Relaxed structures: NiSi3 on amorphous HfSiO4

The learned potential PET-MAD made the oxide and the electrode by melting and quenching. DFT then relaxed the atoms toward forces of 0.1 eV/Å.

A periodic stack of oxide and electrode (Hf19Ni23O76Si88), relaxed in r2SCAN:
206
Lattice="10.5 0 0 0 10.5 0 0 0 27.8278" pbc="T T T"
O 7.081 2.338 0.182
Si 10.212 1.871 0.334
O 1.893 9.112 0.349
O 1.227 1.232 0.383
O 5.758 9.229 0.526
Hf 10.384 8.314 0.865
Hf 5.848 0.92 1
Si 7.086 8.377 1.02
O 4.12 6.641 1.141
O 8.508 9.205 1.115
O 3.605 3.956 1.233
O 0.526 6.487 1.155
O 6.164 4.952 1.296
O 3.869 0.975 1.485
Si 4.581 5.183 1.624
O 9.381 1.813 1.716
O 9.061 4.785 1.828
Hf 7.462 3.603 1.928
Hf 2.12 10.49 1.946
O 5.709 2.479 2.344
Si 10.149 5.82 2.349
O 0.222 9.753 2.25
O 7.029 0.343 2.421
O 6.823 7.74 2.502
O 3.036 8.906 2.7
Hf 3.842 2.653 2.784
O 9.38 7.266 2.781
Hf 8.936 0.116 2.88
O 4.404 4.956 3.279
O 2.174 1.309 3.444
O 0.525 5.336 3.608
Si 7.98 7.569 3.625
O 7.384 3.866 3.891
Si 3.179 8.518 4.277
O 4.343 7.367 4.44
O 8.18 8.984 4.414
O 9.752 0.693 4.509
O 7.814 6.359 4.627
Si 4.373 5.755 4.725
O 4.054 2.141 4.752
O 1.791 7.863 4.833
Si 2.923 1.01 4.953
O 3.499 9.965 4.974
Si 7.222 4.906 5.098
Hf 1.238 6.025 5.292
O 2.998 5.252 5.407
O 5.682 5.238 5.496
O 1.784 1.19 6.034
Si 8.219 9.405 6.239
Hf 10.365 0.813 6.349
O 9.943 2.694 6.359
O 8.03 4.484 6.413
O 0.01 5.314 6.642
Si 9.5 4.087 6.982
Si 6.671 0.475 7.309
Si 4.663 7.492 7.636
Si 5.482 2.598 7.68
Si 7.046 7.857 7.696
Si 1.291 9.479 7.954
Si 3.652 9.515 8.29
O 9.469 3.812 8.572
Ni 5.162 0.587 9.004
Si 8.164 0.849 9.091
Si 6.2 4.512 9.062
Si 4.108 5.688 9.138
Si 7.755 6.209 9.27
Si 6.413 9.285 9.441
Si 4.096 2.485 9.643
Si 0.138 8.239 9.596
Si 8.924 2.881 9.823
Si 10.114 5.982 9.845
Si 1.1 0.459 9.889
Ni 6.668 2.476 9.99
Si 2.003 4.692 10.092
Si 4.601 7.915 10.129
Ni 2.321 8.838 10.16
Si 3.525 0.268 10.622
Si 8.744 9.097 10.727
Ni 2.183 2.228 10.82
Ni 6.008 6.051 11.017
Ni 7.206 0.181 11.116
Ni 3.316 6.433 11.223
Si 5.488 3.81 11.41
Si 10.448 2.613 11.624
Ni 0.304 9.585 11.561
Si 7.971 7.069 11.687
Si 1.439 7.596 11.947
Ni 3.912 8.979 12.134
Si 10.145 6.017 12.182
Si 7.108 2.188 12.282
Si 5.19 0.414 12.401
Si 9.215 0.628 12.413
Si 1.587 0.714 12.498
Si 3.566 2.994 12.517
Si 2.254 4.922 12.621
Si 6.367 9.006 12.727
Si 4.936 7.114 12.874
Si 6.49 5.222 13.08
Ni 0.129 4.133 13.298
Si 10.14 9.071 13.645
Si 8.436 3.854 13.684
Ni 2.808 7.041 13.709
Ni 5.308 2.126 13.781
Si 2.516 9.383 13.907
Ni 9.175 7.06 14.159
Si 1.149 2.17 14.278
Si 0.856 5.989 14.519
Si 7.817 8.798 14.612
Ni 9.028 0.241 14.833
Ni 6.186 10.4 14.847
Si 7.379 1.855 14.864
Ni 5.221 6.048 14.858
Si 3.361 2.503 15.042
Si 7.512 5.84 15.208
Si 3.975 0.254 15.38
Si 5.64 3.818 15.355
Si 10.329 3.783 15.514
Si 0.726 10.261 15.456
Si 3.055 6.7 15.946
Ni 7.928 3.757 15.984
Ni 3.698 4.453 16.239
Ni 2.477 9.052 16.209
Si 9.827 6.734 16.373
Ni 0.646 1.734 16.475
Ni 1.244 5.363 16.681
Si 6.942 9.047 16.792
Si 5.561 7.161 16.863
Ni 8.701 1.671 17.039
Si 5.736 0.493 17.068
Si 9.095 9.988 17.116
Si 2.092 3.32 17.218
Si 0.42 8.553 17.275
Si 6.687 2.517 17.679
Ni 10.175 3.566 17.726
Si 8.548 5.243 17.76
Si 3.613 10.32 17.793
Si 3.669 8.006 18.014
Si 4.877 3.941 18.182
Si 1.669 6.869 18.372
Si 6.406 5.742 18.451
Si 10.317 1.079 18.581
Si 2.132 1.4 18.691
Si 1.134 4.684 19.163
Si 8.407 2.027 19.49
Si 3.085 3.328 19.672
Si 9.375 4.242 19.825
O 6.408 6.476 19.992
O 7.121 9.147 20.181
Si 7.112 7.699 20.861
O 8.643 7.338 21.309
Hf 7.117 0.237 21.371
O 3.184 6.269 21.521
O 5.265 0.659 21.645
O 6.121 4.159 21.725
Hf 5.1 5.885 21.845
O 10.479 9.313 21.773
O 0.59 6.762 21.985
O 6.104 7.572 22.113
Si 9.924 7.834 22.121
O 2.832 10.354 22.345
O 7.657 1.92 22.489
Si 1.923 5.985 22.463
Si 4.097 0.788 22.739
O 1.609 4.431 22.665
O 0.641 1.816 22.821
Si 6.924 3.406 22.868
O 3.557 2.286 22.989
O 7.771 9.616 22.966
Hf 1.042 10.33 23.057
O 8.336 4.093 23.34
Hf 9.362 2.401 23.588
O 4.843 5.756 23.757
O 9.617 7.964 23.803
Hf 2.048 3.05 23.971
O 2.186 6.544 24.005
O 4.658 0.263 24.213
O 6.035 3.073 24.172
Si 8.085 8.63 24.199
O 10.117 0.477 24.631
O 7.327 7.305 24.669
O 1.516 9.217 24.707
O 10.445 3.412 24.967
O 8.104 1.803 25.298
O 2.454 1.264 25.366
O 2.809 4.113 25.406
Hf 3.796 5.771 25.37
Hf 0.843 7.301 25.354
Si 4.006 0.672 25.625
O 8.092 9.577 25.561
Si 8.895 0.456 25.696
Hf 6.448 2.995 26.083
O 10.327 5.766 26.092
Si 9.758 4.27 26.2
O 8.103 4.457 26.225
Hf 6.851 6.263 26.243
O 5.472 4.737 26.3
O 5.054 7.249 26.369
O 5.072 1.493 26.545
O 2.494 7.094 26.492
Hf 1.401 10.255 26.476
O 3.519 9.914 26.554
O 0 8.637 26.691
O 9.659 0.675 27.118
O 10.137 3.332 27.49
Hf 3.853 8.103 27.701
O 7.513 7.216 27.8

A periodic stack of oxide and electrode (Hf19Ni23O76Si88), relaxed in r2SCAN:
206
Lattice="10.5 0 0 0 10.5 0 0 0 27.6865" pbc="T T T"
O 3.57 5.647 0.181
O 1.627 7.812 0.173
O 2.421 0.217 0.264
O 5.007 1.072 0.316
O 8.709 1.257 0.308
O 1.188 4.535 0.362
O 3.333 2.992 0.837
O 7.359 9.079 0.804
Si 2.671 4.532 0.924
Hf 5.542 9.671 0.883
Hf 1.075 9.595 1.074
Hf 8.481 7.618 1.414
Si 9.456 1.777 1.634
O 9.632 3.382 1.6
O 0.347 0.993 1.927
Hf 4.976 2.388 1.94
O 5.951 4.045 1.904
O 9.552 5.821 1.935
O 6.899 6.581 2.019
O 9.926 8.812 2.397
O 4.561 8.869 2.389
O 6.179 0.73 2.466
O 2.683 4.817 2.523
Si 6.439 5.291 2.858
O 8.566 1.622 2.983
O 2.279 10.048 2.994
Hf 9.588 4.474 3.395
Si 7.36 0.694 3.58
Si 3.596 9.221 3.588
O 7.691 4.697 3.707
O 4.215 2.328 3.754
O 7.89 9.674 3.802
Hf 1.254 1.066 3.942
O 1.039 3.15 3.855
Si 1.943 4.556 3.918
O 5.233 5.683 3.874
Si 9.459 9.219 3.941
O 0.722 5.622 4.141
O 3.021 7.956 4.414
O 10.268 10.487 4.503
O 4.342 10.16 4.703
O 9.601 7.894 4.798
O 6.903 1.433 4.929
O 3.048 4.635 5.076
Si 4.555 5.274 5.282
Hf 5.215 2.223 5.458
O 2.165 0.682 5.617
O 9.552 4.625 5.698
O 5.41 4.097 5.971
Hf 10.398 6.539 5.985
Si 3.113 7.617 6.021
Si 3.52 10.457 6.119
O 4.364 6.593 6.205
O 1.751 6.943 6.458
O 4.406 1.078 6.839
O 3.349 9.019 6.833
Si 8.61 4.572 7.121
Si 7.846 6.907 7.178
Si 6.713 8.829 7.903
Si 0.048 1.357 8.141
Si 0.163 9.528 8.204
Si 8.509 2.463 8.308
Si 7.091 0.501 8.665
Si 10.208 6.165 8.683
Ni 8.925 8.163 8.782
Si 1.813 2.592 9.053
Si 4.781 3.645 9.137
Si 7.742 6.222 9.432
Si 5.458 7.65 9.53
Ni 9.093 4.39 9.686
Si 3.9 5.951 9.737
Si 5.272 1.353 9.804
Si 6.985 3.616 9.901
Si 9.232 10.433 9.969
Si 1.392 9.511 10.249
Ni 10.146 2.145 10.334
Si 0.813 4.309 10.274
Si 1.583 6.525 10.277
Ni 7.172 9.344 10.3
Ni 3.242 8.133 10.626
Si 3.7 10.341 10.624
Ni 9.528 6.634 10.98
Si 1.77 1.35 11.061
Ni 6.929 7.007 11.332
Ni 5.441 2.999 11.447
Si 5.148 5.364 11.671
Si 7.999 4.985 11.767
Si 5.294 8.612 11.756
Si 8.912 8.673 11.836
Ni 0.011 0.023 11.973
Ni 5.513 0.337 12.024
Ni 1.032 8.042 12.02
Si 3.212 2.994 12.114
Ni 10.107 4.229 12.21
Si 9.228 2.074 12.341
Si 6.967 1.829 12.836
Si 3.159 7.39 12.825
Si 3.478 0.668 13.096
Si 10.498 6.359 13.076
Ni 5.545 6.915 13.398
Si 1.532 4.184 13.47
Ni 3.68 5.202 13.634
Si 1.501 9.706 13.647
Si 5.449 3.614 13.683
Si 7.63 7.892 13.787
Si 7.183 5.346 13.99
Si 10.396 1.068 14.194
Si 5.629 10.302 14.177
Ni 3.418 2.703 14.422
Si 9.662 3.457 14.355
Si 3.82 8.699 14.71
Si 7.264 2.641 15.153
Si 9.26 6.629 15.168
Si 2.215 0.899 15.274
Ni 1.051 2.766 15.409
Ni 5.99 8.342 15.376
Si 4.746 6.279 15.46
Si 2.59 4.703 15.628
Si 8.9 0.158 15.715
Ni 8.31 4.615 15.847
Ni 0.344 5.111 15.863
Si 5.017 2.313 15.999
Ni 2.025 9.276 15.962
Ni 6.702 0.587 16.093
Si 10.438 8.654 16.162
Ni 8.265 8.503 16.277
Si 7.054 6.446 16.59
Si 1.684 6.963 16.702
Ni 3.864 7.898 16.859
Si 0.062 1.634 17.162
Si 1.345 3.648 17.535
Si 6.147 8.993 17.477
Si 5.084 0.697 17.794
Si 8.32 1.401 17.803
Si 4.6 6.009 17.817
Si 1.019 10.21 17.862
Si 7.719 3.887 18.034
Si 9.935 4.891 18.039
Si 3.254 9.798 18.017
Si 5.255 2.955 18.24
Si 8.275 9.537 18.639
Si 3.329 4.33 18.759
Si 6.673 6.075 18.917
Si 0.799 6.706 18.904
Si 4.087 7.953 19.246
Si 10.387 8.827 19.355
Si 6.454 8.301 19.777
Si 2.738 6.175 20.319
O 0.428 1.477 20.689
O 0.369 9.363 20.904
O 10.427 4.175 21.356
O 7.886 4.875 21.498
Si 0.716 2.806 21.636
O 5.035 2.949 21.648
O 9.835 6.825 21.583
O 2.315 3.025 21.662
Si 0.091 0.339 21.842
Si 9.366 5.315 21.933
O 9.043 10.434 22.167
Si 3.681 2.532 22.418
Hf 6.185 4.426 22.374
O 5.116 6.016 22.579
Hf 0.545 8.093 22.609
O 2.618 8.432 22.603
O 3.513 0.977 22.812
O 0.108 1.949 22.938
O 1.002 10.181 23.07
Hf 3.416 6.717 23.197
O 1.31 6.364 23.458
O 9.426 5.258 23.578
O 3.787 3.525 23.741
O 7.147 8.273 23.749
O 6.761 0.674 23.783
Hf 8.31 9.89 23.855
Hf 2.94 9.992 24.004
O 1.054 3.903 24.137
O 6.798 4.207 24.196
Si 0.366 5.32 24.303
O 4.498 8.374 24.339
O 9.89 8.45 24.304
Hf 0.606 2.127 24.924
Si 6.04 8.213 24.916
O 3.34 5.691 25.103
O 9.287 0.748 25.236
Si 3.476 4.051 25.243
O 1.962 0.719 25.338
O 4.527 0.735 25.347
Si 6.14 0.659 25.254
O 2.043 8.316 25.335
O 0.224 5.844 25.828
O 6.069 6.829 25.767
O 6.507 9.605 25.785
O 2.356 3.107 25.982
Hf 6.417 4.864 25.958
O 7.029 1.744 26.134
O 4.779 3.717 26.169
Hf 0.163 8.03 26.171
O 9.763 2.91 26.301
Si 8.64 1.687 26.434
Hf 3.234 7.274 26.743
Hf 3.342 1.507 26.876
O 7.888 4.536 27.134
O 4.481 8.6 27.295
O 10.3 9.586 27.288
O 9.249 7.012 27.389
Hf 9.783 4.958 27.68

A periodic stack of oxide and electrode (Hf19Ni23O76Si88), relaxed in r2SCAN:
206
Lattice="10.5 0 0 0 10.5 0 0 0 27.1721" pbc="T T T"
Hf 1.281 1.964 0.28
O 3.384 5.192 0.426
O 9.842 1.752 0.518
Hf 10.295 6.095 0.599
Si 2.156 8.83 0.715
O 1.232 7.513 0.757
O 8.135 9.47 0.793
O 5.47 6.944 1.275
O 1.324 10.148 1.341
Si 5.136 8.533 1.363
O 8.869 6.919 1.502
O 3.537 8.679 1.583
O 7.666 2.716 1.945
O 0.345 4.71 1.947
O 2.348 2.208 1.974
Hf 4.387 5.53 2.004
O 4.838 3.344 2.163
Hf 8.25 8.522 2.558
O 6.064 9.056 2.584
Si 6.388 3.31 2.739
Si 3.651 2.262 2.862
Si 0.682 10.133 2.904
O 6.477 4.943 3.003
O 10.089 8.975 3.026
O 4.528 0.958 3.107
O 10.472 1.042 3.245
O 3.262 6.2 3.427
Si 0.084 4.809 3.52
O 7.775 0.01 3.68
Hf 8.699 1.707 3.743
O 8.966 4.655 3.776
O 1.936 9.837 3.861
O 7.711 7.108 4.004
O 6.55 2.563 4.136
Si 7.628 5.546 4.081
O 0.687 6.204 4.083
O 3.343 3.062 4.24
Hf 5.744 10.342 4.254
O 0.742 3.599 4.393
O 4.364 9.037 4.643
Si 2.209 6.367 4.661
Si 2.832 9.245 5.069
Si 2.144 3.559 5.244
O 2.288 7.755 5.462
O 8.536 2.079 5.637
O 7.146 4.941 5.567
O 2.47 5.103 5.659
O 5.392 1.127 5.939
Hf 6.755 2.692 6.253
O 2.787 10.316 6.271
O 2.157 2.58 6.502
Si 9.279 8.981 6.614
Si 6.901 9.259 6.816
Hf 3.677 1.406 7.029
Si 7.929 5.436 7.049
Si 9.884 6.735 6.953
O 4.828 3.273 7.08
Ni 7.887 7.526 7.902
Si 0.036 10.246 8.112
Si 4.932 3.904 8.616
Ni 7.284 4.055 8.666
Si 0.577 5.731 8.695
Si 9.625 3.711 8.812
Si 6.377 6.206 8.847
Ni 8.047 10.021 8.774
Si 7.777 1.794 8.879
Ni 5.972 8.59 8.995
Si 4.141 9.846 9.046
Ni 10.065 8.08 9.169
Si 1.872 9.004 9.19
Si 2.769 4.795 9.342
Ni 10.092 1.565 9.405
Ni 8.806 5.847 9.687
Si 4.059 1.718 9.846
Si 1.597 2.827 10.089
Ni 2.184 6.889 10.119
Si 6.261 0.222 10.213
Si 7.948 7.993 10.156
Ni 6.056 2.71 10.35
Si 4.687 7.139 10.429
Si 1.274 0.412 10.469
Si 9.545 9.969 10.53
Ni 8.53 3.069 10.853
Si 7.111 4.882 10.968
Si 0.006 6.72 11.012
Ni 0.913 8.815 11.441
Si 4.115 10.241 11.549
Ni 2.797 1.66 11.743
Si 3.157 5.362 11.669
Si 0.119 3.482 11.792
Si 3.036 8.116 11.939
Si 4.548 3.35 12.079
Ni 9.173 5.23 12.094
Si 6.624 7.997 12.116
Ni 5.382 5.708 12.214
Ni 6.224 10.219 12.443
Si 6.694 2.004 12.468
Si 8.437 10.183 12.555
Si 9.176 1.874 12.865
Si 1.558 0.135 12.965
Si 1.494 4.976 13.439
Ni 0.098 6.94 13.353
Si 8.308 6.9 13.45
Si 7.199 4.782 13.46
Si 10.253 9.136 13.562
Ni 0.925 2.322 13.661
Si 4.723 0.585 13.945
Si 4.482 6.857 14.082
Ni 5.141 2.834 14.307
Ni 9.953 4.411 14.301
Ni 7.691 2.803 14.437
Si 2.94 3.146 14.389
Si 2.065 7.523 14.46
Si 6.632 9.766 14.659
Si 2.925 9.904 14.979
Ni 2.898 5.413 15.28
Si 9.74 2.35 15.375
Si 7.223 6.291 15.544
Si 9.677 6.446 15.457
Si 1.653 1.271 15.764
Si 6.105 1.377 15.754
Ni 5.778 7.95 15.796
Si 10.281 10.197 15.804
Ni 8.214 0.681 15.855
Si 6.596 4.077 15.958
Si 0.84 4.787 16.12
Si 4.26 3.954 16.349
Si 4.309 6.484 16.715
Si 1.613 6.928 16.741
Si 7.798 9.146 16.751
Si 4.147 9.191 16.922
Si 9.949 8.137 16.992
Si 0.142 3.258 17.733
Si 8.619 6.28 17.698
Si 5.059 0.738 17.78
Si 9.698 1 17.777
Si 6.603 7.456 17.906
Si 7.363 0.988 18.034
Si 1.801 1.714 18.124
Si 7.129 3.436 18.158
Si 3.931 2.708 18.413
Si 2.98 7.77 18.467
Si 9.019 4.397 19.012
Si 4.835 6.393 18.982
Si 5.452 4.214 19.599
O 1.279 4.917 20.404
O 0.635 7.871 20.398
O 6.178 9.504 20.809
Si 0.769 6.35 20.948
O 8.864 9.149 20.918
O 3.466 10.375 20.921
O 6.144 4.239 21.169
O 0.785 10.303 21.303
O 2.096 2.161 21.358
Si 10.407 8.94 21.436
O 9.791 6.073 21.535
Si 7.432 8.679 21.485
Si 4.689 9.475 21.525
Si 2.169 0.573 21.634
Hf 8.093 5.189 21.615
O 7.207 7.07 21.591
O 4.286 7.929 21.649
Hf 1.678 3.948 22.192
O 1.797 6.451 22.244
O 3.54 4.637 22.29
O 8.787 3.527 22.532
O 8.421 0.84 23.031
O 10.367 8.352 22.951
O 4.91 10.13 23
Hf 5.19 3.86 23.076
Hf 3.751 6.736 23.133
O 7.295 9.016 23.11
O 6.181 2.224 23.235
O 2.354 0.474 23.322
O 0.249 2.074 23.317
Si 9.113 2.201 23.392
O 5.557 5.753 23.544
O 0.48 4.893 23.67
O 8.128 5.744 23.839
O 2.461 8.323 23.8
Hf 6.624 0.433 23.865
O 2.429 3.017 24.08
Hf 0.903 7.037 24.055
Hf 6.828 7.312 24.107
Si 1.57 1.649 24.2
O 4.916 7.997 24.499
O 2.669 5.973 24.75
Hf 3.656 9.579 24.768
Hf 9.437 4.732 24.907
O 8.798 2.71 24.959
O 4.766 3.639 25.101
O 4.809 0.834 25.2
O 1.32 1.045 25.638
O 7.415 0.115 25.684
O 10.305 6.44 25.68
O 7.466 7.97 25.809
Hf 2.853 4.34 25.902
Si 4.852 2.241 26.036
O 2.658 9.232 26.409
O 1.051 3.772 26.517
Si 7.214 9.341 26.676
O 3.417 2.427 26.766
O 6.228 2.395 26.842
O 8.837 4.505 26.875
Hf 8.241 2.607 27.036
O 5.62 9.273 27.157

A periodic stack of oxide and electrode (Hf19Ni23O76Si88), relaxed in r2SCAN:
206
Lattice="10.5 0 0 0 10.5 0 0 0 27.1902" pbc="T T T"
Hf 3.485 5.408 0.018
O 8.601 2.007 0.258
Hf 4.333 1.95 0.397
O 9.451 6.842 0.355
O 3.097 10.389 0.353
Si 10.19 2.013 0.536
O 0.231 0.484 0.635
O 6.032 2.943 0.639
O 6.893 7.781 0.897
O 8.136 4.446 1.024
O 1.326 4.978 0.98
Si 7.558 2.958 1.069
Hf 0.6 6.761 1.381
O 9.238 9.101 1.539
O 5.398 0.668 1.676
O 2.945 2.347 1.754
O 1.33 8.91 1.774
Si 2.877 9.661 1.788
Hf 7.95 6.207 1.872
Si 0.009 9.979 1.895
O 0.017 2.679 1.992
O 3.571 5.35 2.077
O 3.989 8.525 2.059
Hf 1.94 3.768 2.433
O 7.64 2.128 2.575
O 9.718 6.186 2.823
Si 6.212 1.275 2.897
O 2.743 0.138 3.06
O 10.382 0.22 3.296
O 6.947 5.16 3.286
O 7.276 7.736 3.486
Hf 5.283 8.467 3.534
O 1.681 6.278 3.557
Si 3.297 5.79 3.654
O 6.673 10.411 3.73
O 5.38 2.237 3.856
Hf 9.728 2.16 3.904
O 0.683 3.733 4.069
O 4.394 6.82 4.201
O 3.148 4.28 4.28
Si 3.065 0.075 4.668
O 8.865 3.959 4.684
Hf 10.422 5.59 4.73
Si 7.447 4.796 4.753
O 9.704 8.221 4.834
O 4.405 9.666 4.777
Si 8.144 7.817 4.86
O 8.674 0.715 5.104
Si 7.218 0.05 5.302
O 0.501 1.649 5.345
O 3.232 1.58 5.32
O 8.237 6.222 5.345
O 1.873 9.797 5.391
O 6.37 4.09 5.687
O 7.321 8.957 5.723
Hf 10.475 10.018 5.661
Hf 5.098 2.546 5.774
Hf 1.795 3.203 5.874
O 6.277 1 6.155
O 0.961 5.01 6.23
O 3.639 3.702 6.897
Si 0.545 8.331 7.854
Si 6.096 5.95 7.965
Si 9.442 0.463 8.091
Si 3.918 4.843 8.113
Si 0.501 2.3 8.173
Si 4.367 0.95 8.537
Si 8.242 5.126 8.506
Si 2.138 6.423 8.546
Si 9.155 7.266 8.753
Si 7.012 8.007 8.974
Si 5.056 9.334 8.972
Ni 7.48 0.104 9.303
Si 2.317 1.561 9.457
Si 6.254 2.032 9.519
Si 9.813 3.747 9.562
Si 3.492 7.819 9.811
Si 5.298 4.225 9.982
Si 0.891 9.368 9.97
Ni 6.737 5.945 10.195
Si 9.527 0.224 10.483
Si 1.195 5.381 10.456
Ni 9.366 5.756 10.546
Ni 2.994 9.99 10.451
Ni 5.348 0.262 10.817
Ni 2.932 3.636 10.768
Ni 8.15 7.826 11.076
Si 5.052 6.772 11.328
Si 0.042 7.565 11.297
Si 9.605 2.326 11.403
Si 7.516 9.989 11.483
Si 3.34 1.513 11.605
Ni 5.29 2.637 11.7
Si 3.204 5.467 12.06
Si 4.731 8.974 12.064
Si 1.177 3.187 12.247
Si 7.553 5.432 12.227
Si 2.28 8.777 12.351
Si 7.577 2.945 12.483
Si 5.972 0.916 12.931
Ni 1.429 6.679 12.873
Ni 9.241 6.756 13
Si 1.933 0.477 13.259
Si 10.313 4.827 13.33
Si 7.927 8.555 13.382
Si 4.574 3.55 13.639
Ni 8.079 0.366 13.678
Si 5.392 5.802 13.653
Si 10.313 0.438 14.306
Si 5.705 8.748 14.294
Si 2.312 3.015 14.412
Ni 3.12 5.33 14.389
Si 2.791 7.697 14.501
Si 7.781 2.977 14.836
Ni 5.564 0.443 15.097
Si 0.934 6.035 15.088
Si 8.987 6.903 15.217
Si 3.318 0.892 15.266
Si 10.396 3.422 15.289
Ni 4.796 7.021 15.441
Si 1.733 9.569 15.508
Si 5.63 2.744 15.722
Si 7.741 10.187 15.818
Ni 9.161 1.529 15.855
Si 8.247 4.861 16.1
Ni 1.844 4.139 16.402
Si 4.165 4.787 16.351
Ni 2.538 6.519 16.647
Ni 5.917 9.052 16.748
Si 6.688 6.758 16.796
Ni 8.549 8.362 16.849
Si 10.147 9.992 16.805
Si 3.684 8.505 16.933
Si 2.324 2.021 17.154
Si 10.457 7.057 17.186
Si 5.886 0.82 17.365
Ni 6.326 4.497 17.378
Si 7.642 2.436 17.484
Si 10.266 4.657 17.462
Ni 1.506 8.646 17.575
Si 0.378 1.203 18.255
Ni 4.451 6.045 18.274
Si 4.157 1.717 18.642
Si 2.374 4.65 18.646
Si 7.357 8.199 18.672
Si 5.038 8.227 18.948
Si 9.571 3.014 19.042
Si 2.448 7.039 18.992
Si 4.726 3.955 19.154
Si 6.604 5.977 19.187
Si 3.021 9.435 19.34
Ni 2.287 1.04 19.527
Si 1.192 2.943 20.163
O 10.402 8.561 20.283
O 8.07 9.957 20.727
O 6.282 1.392 20.792
O 5.053 3.807 20.784
Si 9.538 9.586 21.237
Si 6.769 0.04 21.534
O 0.388 6.096 21.642
Si 0.486 7.673 21.562
O 5.538 9.455 21.566
Si 5.858 2.713 21.654
O 1.199 3.459 21.78
O 10.381 0.221 21.972
O 7.207 3.396 22.226
O 9.558 8.343 22.44
O 1.608 8.451 22.374
Hf 2.878 2.627 22.799
O 4.872 2.234 22.864
O 4.423 7.202 22.853
Si 5.421 8.49 22.882
O 7.27 0.353 23.03
O 3.334 4.666 23.01
O 6.906 7.924 23.053
Hf 0.361 4.815 23.201
O 2.523 0.732 23.529
Hf 0.978 10.067 23.534
O 8.892 5.622 23.563
Si 4.303 5.765 23.661
Hf 7.465 4.114 23.973
Hf 8.507 7.494 24.005
O 5.768 5.217 24.07
O 5.045 9.535 24.093
O 9.59 3.399 24.203
O 1.523 3.224 24.261
O 0.907 6.278 24.455
O 0.057 0.901 24.743
Hf 6.476 0.778 24.794
Si 0.225 2.472 24.942
O 2.107 8.72 24.954
O 7.056 2.596 25.087
O 3.453 6.273 25.067
O 9.636 8.614 25.233
Si 2.005 7.107 25.259
O 7.272 7.364 25.708
Hf 3.758 9.735 25.655
O 4.663 1.016 25.771
O 7.386 10.191 26.12
O 0.401 2.791 26.526
O 4.812 8.344 26.477
O 3.586 3.623 26.661
Si 6.011 7.318 26.777
O 1.967 7.003 26.887
Hf 8.516 8.76 26.863
O 5.416 5.88 27.111
